Relaxed structures: Fm-3m ScSb(100) on Fm-3m Rh(100)

4 cells of ScSb(100) on 9 of Rh(100), with [01-1] along [011]; the film is strained by −3.1% and −3.1% in the plane and +1.2% along its normal. The learned potential PET-MAD placed the film on the substrate, for up to three pairs of terminations. DFT then relaxed up to 6 Å on each side of the interface, with the rest of the substrate held and the rest of the film rigid, and the same atoms of each slab alone.

The interface (63 Rh, 16 Sb and 16 Sc atoms), relaxed in r2SCAN+rVV10:
95
Lattice="8.0494 0 0 0 8.0494 0 0 0 35.84" pbc="T T F"
Rh 0.005 2.68 6.623
Rh 2.688 2.68 6.623
Rh 5.371 2.68 6.623
Rh 0.005 5.363 6.623
Rh 2.688 5.363 6.623
Rh 5.371 5.363 6.623
Rh 0.005 8.046 6.623
Rh 2.688 8.046 6.623
Rh 5.371 8.046 6.623
Rh 1.343 1.339 8.432
Rh 4.026 1.339 8.432
Rh 6.71 1.339 8.432
Rh 1.343 4.022 8.432
Rh 4.026 4.022 8.432
Rh 6.71 4.022 8.432
Rh 1.343 6.706 8.432
Rh 4.026 6.706 8.432
Rh 6.71 6.706 8.432
Rh 0.001 0 10.325
Rh 2.684 0 10.325
Rh 5.367 0 10.325
Rh 0.001 2.683 10.325
Rh 2.684 2.683 10.325
Rh 5.367 2.683 10.325
Rh 0.001 5.366 10.325
Rh 2.684 5.366 10.325
Rh 5.367 5.366 10.325
Rh 1.342 1.342 12.22
Rh 4.025 1.342 12.22
Rh 6.708 1.342 12.22
Rh 1.342 4.025 12.22
Rh 4.025 4.025 12.22
Rh 6.708 4.025 12.22
Rh 1.342 6.708 12.22
Rh 4.025 6.708 12.22
Rh 6.708 6.708 12.22
Rh 0.004 2.688 14.126
Rh 2.683 2.684 14.136
Rh 5.361 2.688 14.126
Rh 0.001 5.366 14.136
Rh 2.682 5.367 14.142
Rh 5.365 5.367 14.136
Rh 0.004 8.045 14.126
Rh 2.683 8.048 14.136
Rh 5.361 8.045 14.126
Rh 1.347 1.342 16.025
Rh 4.016 1.342 16.026
Rh 6.707 1.342 15.963
Rh 1.335 4.02 16.038
Rh 4.029 4.02 16.035
Rh 6.708 4.032 16.026
Rh 1.335 6.713 16.038
Rh 4.029 6.714 16.036
Rh 6.707 6.702 16.025
Rh 0.009 2.693 17.866
Rh 2.682 2.716 17.942
Rh 5.354 2.695 17.863
Rh 0.032 5.366 17.946
Rh 2.684 5.366 17.859
Rh 5.333 5.367 17.94
Rh 0.008 8.04 17.866
Rh 2.682 8.017 17.944
Rh 5.354 8.039 17.864
Sb 6.697 1.345 19.761
Sb 2.672 1.345 20.213
Sb 6.697 5.37 20.213
Sc 0.709 3.408 20.276
Sc 4.629 3.413 20.268
Sc 0.708 7.334 20.278
Sc 4.63 7.328 20.27
Sb 2.666 5.371 20.403
Sc 2.668 1.347 23.157
Sc 6.692 1.347 23.157
Sb 0.645 3.348 23.23
Sb 4.691 3.348 23.226
Sc 2.668 5.372 23.243
Sc 6.692 5.372 23.157
Sb 0.645 7.395 23.23
Sb 4.691 7.395 23.227
Sb 2.668 1.347 26.107
Sb 6.692 1.347 26.107
Sb 2.668 5.371 26.107
Sb 6.692 5.371 26.107
Sc 0.656 3.358 26.219
Sc 4.681 3.358 26.219
Sc 0.656 7.383 26.219
Sc 4.681 7.383 26.219
Sc 2.666 1.353 28.956
Sc 6.69 1.353 28.956
Sc 2.666 5.377 28.956
Sc 6.69 5.377 28.956
Sb 0.655 3.362 29.322
Sb 4.679 3.362 29.322
Sb 0.655 7.387 29.322
Sb 4.679 7.387 29.322

The strained slab of Fm-3m ScSb(100) alone (16 Sb and 16 Sc atoms), relaxed in r2SCAN+rVV10:
32
Lattice="8.0494 0 0 0 8.0494 0 0 0 22.4" pbc="T T F"
Sb 2.658 1.356 6.601
Sb 6.683 1.356 6.601
Sb 2.658 5.381 6.601
Sb 6.683 5.38 6.601
Sc 0.646 3.368 6.91
Sc 4.671 3.368 6.91
Sc 0.646 7.393 6.91
Sc 4.671 7.393 6.91
Sc 2.659 1.353 9.635
Sc 6.683 1.353 9.635
Sc 2.659 5.377 9.634
Sc 6.683 5.378 9.635
Sb 0.646 3.365 9.79
Sb 4.671 3.365 9.79
Sb 0.646 7.39 9.79
Sb 4.671 7.39 9.79
Sb 2.659 1.347 12.634
Sb 6.684 1.347 12.634
Sb 2.659 5.372 12.634
Sb 6.684 5.372 12.634
Sc 0.648 3.359 12.746
Sc 4.673 3.359 12.746
Sc 0.648 7.384 12.746
Sc 4.673 7.384 12.746
Sc 2.657 1.353 15.483
Sc 6.682 1.353 15.483
Sc 2.657 5.378 15.483
Sc 6.682 5.378 15.483
Sb 0.646 3.363 15.849
Sb 4.671 3.363 15.849
Sb 0.646 7.388 15.849
Sb 4.671 7.388 15.849
